Relaxed crystal structures

Li2SrOs2O7 (I4/mmm), relaxed in r2SCAN:
{"group": "I4/mmm", "cell": {"a": 3.859, "c": 17.934}, "sites": [["Li", "4d", 0, 0.5, 0.25], ["Sr", "2a", 0, 0, 0], ["Os", "4e", 0, 0, 0.3856], ["O", "2b", 0, 0, 0.5], ["O", "4e", 0, 0, 0.2809], ["O", "8g", 0, 0.5, 0.108]]}

Li2SrRu2O7 (I4/mmm), relaxed in r2SCAN:
{"group": "I4/mmm", "cell": {"a": 3.859, "c": 17.542}, "sites": [["Li", "4d", 0, 0.5, 0.25], ["Sr", "2a", 0, 0, 0], ["Ru", "4e", 0, 0, 0.384], ["O", "2b", 0, 0, 0.5], ["O", "4e", 0, 0, 0.2786], ["O", "8g", 0, 0.5, 0.109]]}

Li2CaOs2O7 (I4/mmm), relaxed in r2SCAN:
{"group": "I4/mmm", "cell": {"a": 3.839, "c": 17.915}, "sites": [["Li", "4d", 0, 0.5, 0.25], ["Ca", "2a", 0, 0, 0], ["Os", "4e", 0, 0, 0.3878], ["O", "2b", 0, 0, 0.5], ["O", "4e", 0, 0, 0.2827], ["O", "8g", 0, 0.5, 0.1042]]}

Li2BaOs2O7 (I4/mmm), relaxed in r2SCAN:
{"group": "I4/mmm", "cell": {"a": 3.895, "c": 17.944}, "sites": [["Li", "4d", 0, 0.5, 0.25], ["Ba", "2a", 0, 0, 0], ["Os", "4e", 0, 0, 0.3825], ["O", "2b", 0, 0, 0.5], ["O", "4e", 0, 0, 0.2783], ["O", "8g", 0, 0.5, 0.1133]]}

Li2ThTc2O7 (I4/mmm), relaxed in r2SCAN:
{"group": "I4/mmm", "cell": {"a": 3.917, "c": 18.312}, "sites": [["Li", "4d", 0, 0.5, 0.25], ["Th", "2a", 0, 0, 0], ["Tc", "4e", 0, 0, 0.3873], ["O", "2b", 0, 0, 0.5], ["O", "4e", 0, 0, 0.284], ["O", "8g", 0, 0.5, 0.0914]]}

Li2PbOs2O7 (I4/mmm), relaxed in r2SCAN:
{"group": "I4/mmm", "cell": {"a": 3.863, "c": 18.055}, "sites": [["Li", "4d", 0, 0.5, 0.25], ["Pb", "2a", 0, 0, 0], ["Os", "4e", 0, 0, 0.3842], ["O", "2b", 0, 0, 0.5], ["O", "4e", 0, 0, 0.2803], ["O", "8g", 0, 0.5, 0.1101]]}

Li2ThRe2O7 (I4/mmm), relaxed in r2SCAN:
{"group": "I4/mmm", "cell": {"a": 3.935, "c": 18.357}, "sites": [["Li", "4d", 0, 0.5, 0.25], ["Th", "2a", 0, 0, 0], ["Re", "4e", 0, 0, 0.3881], ["O", "2b", 0, 0, 0.5], ["O", "4e", 0, 0, 0.2838], ["O", "8g", 0, 0.5, 0.0918]]}

Li2SrIr2O7 (I4/mmm), relaxed in r2SCAN:
{"group": "I4/mmm", "cell": {"a": 3.89, "c": 17.685}, "sites": [["Li", "4d", 0, 0.5, 0.25], ["Sr", "2a", 0, 0, 0], ["Ir", "4e", 0, 0, 0.3855], ["O", "2b", 0, 0, 0.5], ["O", "4e", 0, 0, 0.279], ["O", "8g", 0, 0.5, 0.1049]]}
